Relaxed structures: amorphous Fe56B30Si14

A learned potential made each cell by melting and quenching, and DFT then relaxed it at 0 K.

A cell of the glass, with its volume free (30 B, 56 Fe and 14 Si atoms), relaxed in r2SCAN:
100
Lattice="9.9175 0 0 0 9.9175 0 0 0 9.9175" pbc="T T T"
Fe 0.723 1.202 0.25
Fe 6.498 8.593 0.208
B 8.934 9.832 0.182
Fe 4.843 0.775 0.272
B 7.252 0.6 0.455
Fe 2.5 6.832 0.469
Fe 2.629 9.437 0.534
B 6.171 4.446 0.626
Fe 8.877 7.544 0.889
B 9.168 3.052 1.036
Fe 6.919 2.617 1.149
Si 2.601 4.292 1.063
Fe 0.417 4.929 1.101
Si 2.841 1.838 1.272
Fe 6.65 6.426 1.297
Fe 4.567 5.387 1.446
B 7.929 9.206 1.6
Fe 4.61 8.218 1.732
B 7.525 4.518 1.795
Fe 8.765 1.165 1.976
Si 0.819 7.075 2.136
B 3.978 0.219 2.219
Si 1.036 0.186 2.318
Fe 6.203 0.351 2.274
Fe 1.042 2.91 2.46
Fe 4.776 2.318 2.668
Fe 8.538 6.026 2.732
B 6.954 2.121 3.147
Fe 8.68 3.4 3.103
Fe 6.888 8.049 3.079
Fe 2.6 8.317 3.085
B 4.291 4.509 3.223
B 0.318 5.023 3.218
Fe 2.383 5.465 3.161
Fe 9.245 8.676 3.181
Si 4.821 6.628 3.4
Fe 6.302 4.282 3.452
Fe 2.71 1.046 3.733
Si 2.876 3.404 4.14
Fe 4.759 9.357 4.086
B 5.863 1.223 4.243
Fe 9.871 1.351 4.214
Si 7.692 0.187 4.327
B 8.331 7.211 4.367
Fe 0.542 6.755 4.569
B 2.94 6.797 4.64
Si 0.893 9.195 4.755
Fe 0.754 4.055 4.932
Fe 8.349 4.969 4.923
B 1.625 2.067 5.099
Fe 7.251 2.428 5.148
Fe 6.487 6.595 5.105
Fe 4.752 2.669 5.234
B 9.078 2.938 5.209
Fe 4.265 5.235 5.238
Fe 2.77 8.431 5.73
B 4.518 7.225 5.801
Si 3.604 0.808 5.876
B 8.82 6.715 5.952
Si 6.286 4.239 6.067
Fe 7.92 8.47 6.051
B 4.678 8.886 6.191
Fe 6.042 0.474 6.316
Fe 2.078 5.643 6.3
B 0.486 2.488 6.369
B 9.816 5.445 6.421
Fe 8.784 1.12 6.523
Fe 1.352 0.618 6.6
Fe 2.624 3.09 6.555
Fe 0.699 7.658 6.785
B 5.404 6.051 6.868
Fe 8.645 3.548 7.193
B 0.799 4.096 7.173
Fe 7.557 5.744 7.248
B 9.475 9.22 7.202
B 7.108 1.905 7.439
Fe 5.938 7.98 7.472
Fe 4.311 4.371 7.599
Fe 3.554 6.829 7.741
Si 4.903 1.994 7.777
Fe 3.733 9.739 7.899
Fe 7.756 9.729 8.308
B 9.847 0.524 8.391
Fe 9.836 5.798 8.522
B 1.637 6.803 8.456
B 5.715 9.77 8.511
B 1.691 0.13 8.613
Fe 6.53 3.516 8.598
B 2.332 8.365 8.553
Fe 2.129 4.729 8.689
Fe 2.673 2.006 8.75
Si 7.862 7.233 8.833
Fe 5.73 5.883 9.034
Fe 0.327 8.494 9.095
Fe 8.423 1.952 9.202
Si 0.359 3.381 9.179
B 3.815 5.418 9.449
Si 4.41 8.117 9.406
Fe 8.159 4.758 9.774
Fe 4.456 3.336 9.894

A cell of the glass, with its volume free (30 B, 56 Fe and 14 Si atoms), relaxed in r2SCAN:
100
Lattice="9.939 0 0 0 9.939 0 0 0 9.939" pbc="T T T"
Si 9.44 3.816 0.046
Si 8.153 6.833 0.004
Si 6.948 8.891 0.295
Fe 1.76 0.646 0.603
Fe 5.643 0.839 0.627
Fe 0.611 6.838 0.584
B 0.721 8.772 0.921
Fe 4.151 4.535 0.951
Fe 2.84 8.525 1.231
Fe 1.284 4.502 1.302
Si 6.405 5.563 1.258
Fe 4.596 6.945 1.306
B 3.619 0.594 1.425
Fe 6.053 3.308 1.736
Fe 7.8 0.848 1.821
Fe 2.792 2.607 1.808
Fe 8.854 5.27 1.753
B 0.132 0.099 1.952
Fe 0.139 2.25 2.028
Fe 8.617 8.23 1.973
Fe 5.054 9.105 2.306
B 0.847 6.043 2.61
B 6.302 7.296 2.634
Si 8.053 3.281 2.778
B 4.28 3.586 2.839
Fe 4.802 1.535 2.874
Fe 1.03 8.135 2.906
Fe 2.012 0.696 3.244
Fe 2.628 4.821 3.219
Fe 4.87 5.577 3.268
Si 3.306 7.456 3.34
B 1.572 2.928 3.465
Fe 7.229 5.432 3.515
Fe 0.086 4.285 3.705
Si 7.074 9.368 3.696
Fe 9.389 0.225 3.834
B 7.592 7.393 3.8
Fe 9.354 6.58 3.967
Fe 7.03 1.633 4.088
B 9.076 2.212 4.149
Fe 5.609 3.521 4.394
Si 4.327 9.746 4.547
Fe 3.267 2.496 4.568
Fe 5.679 7.587 4.717
B 0.326 8.32 4.828
Fe 1.689 6.32 4.933
B 1.797 4.049 5.024
B 5.143 1.576 5.115
B 5.865 5.397 5.133
Fe 2.342 8.766 5.136
Fe 7.977 3.676 5.326
B 2.285 0.831 5.449
Fe 0.716 2.206 5.399
B 3.644 7.156 5.479
Fe 8.319 8.464 5.532
B 0.588 0.03 5.56
Fe 3.784 4.829 5.589
Fe 7.615 6.199 5.87
B 9.674 6.86 5.89
Fe 8.497 1.148 6.006
B 6.425 2.293 6.047
Fe 6.306 0.068 6.168
B 4.615 2.907 6.233
Fe 9.909 4.7 6.16
B 2.026 4.822 6.651
Si 5.23 6.535 6.813
Fe 4.157 8.724 6.81
Fe 6.087 4.281 6.948
Fe 0.659 8.358 6.925
Fe 2.763 2.067 7.013
B 0.988 6.277 6.973
B 2.281 9.838 7.029
B 1.035 3.189 7.231
B 8.106 4.747 7.294
B 8.649 9.341 7.279
Fe 2.957 6.637 7.449
Fe 0.383 0.81 7.709
Fe 8.899 2.912 7.806
Fe 6.897 8.109 7.757
B 6.999 6.026 7.904
Fe 9.043 6.523 7.865
Fe 5.635 2.191 7.978
Fe 3.724 4.162 8.061
Si 5.361 0.005 8.417
B 2.399 0.824 8.549
Fe 1.19 4.893 8.542
B 1.069 6.985 8.532
Fe 7.654 0.57 8.57
Fe 1.964 8.74 8.94
Fe 5.222 5.888 9.049
Si 4.215 8.012 9.147
Fe 1.331 2.581 9.197
Fe 9.372 8.762 9.174
Fe 7.451 4.676 9.335
B 5.489 3.779 9.413
Fe 3.839 2.094 9.639
Si 7.173 2.468 9.759
Si 9.417 1.257 9.926
B 2.619 3.891 9.865
Si 2.737 6.122 9.869

A cell of the glass, with its volume free (30 B, 56 Fe and 14 Si atoms), relaxed in r2SCAN:
100
Lattice="9.9266 0 0 0 9.9266 0 0 0 9.9266" pbc="T T T"
Fe 1.634 1.777 0.031
Fe 5.634 6.01 0.054
Fe 4.65 9.876 0.121
Fe 7.791 7.338 0.401
Si 4.122 7.73 0.403
B 5.788 1.562 0.803
Fe 0.891 9.383 0.837
B 2.012 7.404 0.906
B 2.978 0.615 1.02
Fe 3.828 2.625 0.975
Fe 9.76 3.444 0.955
B 9.206 5.708 0.999
B 3.151 4.668 1.125
Fe 7.845 1.892 1.226
Fe 7.463 4.47 1.254
B 9.88 1.269 1.555
B 1.967 3.404 1.567
Fe 1.342 5.454 1.585
Si 5.161 4.507 1.766
Fe 5.911 8.316 1.809
Fe 8.511 9.422 1.829
B 6.566 0.397 1.938
Fe 3.698 6.389 2.128
Fe 3.008 8.871 2.096
Fe 9.691 7.289 2.374
Fe 4.653 0.667 2.529
Fe 1.849 1.494 2.519
Si 7.41 6.545 2.493
B 8.323 3.183 2.714
B 1.819 7.259 2.66
Fe 9.211 5.002 3.02
Si 4.552 2.845 3.317
B 4.551 8.412 3.331
Fe 6.802 1.941 3.423
Fe 9.162 1.155 3.571
Si 1.203 3.693 3.552
Fe 6.735 4.401 3.597
Fe 0.985 9.154 3.593
B 1.06 6.051 3.687
Fe 5.584 6.644 3.83
Si 8.623 8.548 4.022
Si 3.807 5.177 4.055
Si 3.101 0.141 4.221
Fe 6.42 9.383 4.206
Fe 2.838 7.612 4.467
Fe 8.924 3.3 4.694
Fe 1.231 1.635 4.914
Fe 8.044 6.254 4.868
Fe 5.043 1.368 5.025
B 9.913 5.268 4.964
B 4.93 8.011 4.988
Fe 3.108 3.321 5.185
B 9.922 9.716 5.324
B 6.053 5.383 5.437
Fe 1.94 5.522 5.515
Fe 0.303 7.426 5.513
Si 7.485 1.345 5.573
Fe 6.755 3.506 5.941
B 3.24 1.326 6.016
B 4.85 4.188 5.959
Fe 4.208 6.28 6.109
Si 0.698 3.658 6.226
Fe 8.11 9.135 6.24
Fe 6.378 7.384 6.296
Fe 4.15 9.198 6.276
Fe 1.816 9.628 6.271
B 8.571 3.032 6.681
Fe 9.678 1.22 6.858
Si 2.311 7.44 7.039
Fe 4.789 2.49 7.159
Si 8.528 7.019 7.334
Fe 2.106 2.255 7.431
Si 3.156 4.46 7.38
Fe 0.617 5.738 7.64
Fe 5.84 5.097 7.662
Fe 6.075 9.615 7.678
B 7.52 3.773 7.885
Fe 0.196 8.769 7.858
Fe 7.414 1.732 7.969
Si 3.632 0.645 8.1
Fe 4.652 7.601 8.077
B 8.272 9.744 8.173
B 1.256 0.578 8.258
Fe 9.723 3.366 8.35
B 6.704 6.897 8.401
B 3.619 2.805 8.824
B 5.542 1.415 8.921
Fe 8.169 5.34 9.035
Fe 2.45 8.84 9.083
Fe 2.863 6.158 9.182
Fe 2.018 3.991 9.427
Fe 9.358 1.076 9.458
B 8.059 3.157 9.514
Fe 5.978 3.337 9.537
B 6.05 8.164 9.518
B 4.139 4.359 9.568
B 0.3 5.061 9.581
B 8.964 8.913 9.647
Fe 0.268 7.151 9.678
Fe 7.092 9.855 9.856

A cell of the glass, with its volume free (30 B, 56 Fe and 14 Si atoms), relaxed in r2SCAN:
100
Lattice="9.9445 0 0 0 9.9445 0 0 0 9.9445" pbc="T T T"
Fe 3.025 6.121 0.022
B 3.92 4.273 0.136
Fe 6.756 2.556 0.191
Si 8.576 8.075 0.267
Si 8.678 1.393 0.506
Fe 2.173 3.473 0.495
Si 5.058 0.746 0.596
Fe 8.246 4.413 0.597
Fe 1.104 7.83 0.62
Fe 7.105 9.714 0.69
B 0.128 3.536 0.856
Fe 5.648 4.934 0.856
Fe 0.726 5.496 0.911
B 8.709 6.271 1.22
Fe 3.603 8.772 1.207
B 1.619 9.747 1.32
Fe 0.79 1.731 1.634
Fe 4.532 2.745 1.728
Fe 9.566 9.433 1.74
Si 4.658 6.749 1.829
B 6.775 3.704 2.044
Fe 2.995 0.899 2.448
Fe 8.724 2.872 2.371
Fe 3.376 4.708 2.426
Si 5.812 8.959 2.388
B 2.337 2.841 2.475
Fe 2.395 6.88 2.501
Fe 6.668 1.594 2.599
Fe 7.88 7.819 2.645
Fe 0.794 4.254 2.83
Si 0.097 7.004 2.779
B 7.886 9.868 2.826
B 2.148 8.867 2.882
Fe 8.019 5.352 2.97
B 1.02 0.264 3.078
B 9.314 1.009 3.084
Fe 5.678 4.679 3.571
B 7.299 3.368 3.746
Si 4.757 0.91 3.843
Fe 4.035 8.61 3.909
Si 6.162 6.966 3.978
Fe 0.84 2.176 4.127
B 9.133 3.797 4.177
Fe 3.275 2.625 4.283
Si 3.777 6.357 4.305
Fe 9.477 9.103 4.297
Fe 6.707 9.661 4.554
B 4.031 4.366 4.727
Fe 1.599 7.546 4.722
Fe 1.93 4.783 4.847
Fe 2.342 0.157 4.869
Fe 8.311 1.793 4.918
Fe 9.514 5.965 4.898
Fe 5.83 2.585 5.115
Fe 7.652 4.456 5.464
Fe 7.656 7.68 5.544
B 1.93 2.791 5.865
Si 5.491 5.031 6.014
B 9.776 7.856 6.012
Fe 4.784 0.093 6.053
Fe 9.932 3.619 6.131
B 0.863 9.165 6.167
B 6.792 1.108 6.336
Si 0.529 1.242 6.328
Fe 5.324 7.508 6.443
Fe 3.851 3.356 6.628
Fe 3.287 5.886 6.562
Fe 2.866 8.41 6.743
B 6.573 9.238 6.681
Fe 8.631 9.793 6.711
B 1.914 4.246 6.994
Fe 0.862 6.078 6.966
B 8.802 6.928 7.049
B 5.212 1.763 7.073
B 8.955 5.159 7.061
Fe 7.074 5.813 7.418
Si 3.26 0.804 7.541
Fe 6.517 3.216 7.505
Fe 1.798 2.421 7.959
Fe 8.864 2.056 8.066
B 2.289 6.963 8.126
Fe 0.322 8.22 8.137
B 4.002 7.102 8.219
Fe 7.401 8.142 8.221
B 8.183 4.197 8.337
Fe 4.803 5.081 8.311
Fe 6.622 0.735 8.373
B 2.951 4.1 8.526
Fe 4.897 8.992 8.58
Fe 0.357 4.216 8.653
B 8.474 9.822 8.837
Fe 4.468 2.563 8.991
Fe 8.935 6.182 9.023
B 1.082 6.254 9.049
B 6.695 4.639 9.103
Si 2.527 8.881 9.068
Fe 0.506 0.288 9.34
Si 5.838 6.861 9.319
B 0.671 2.294 9.604
Fe 2.745 1.099 9.925
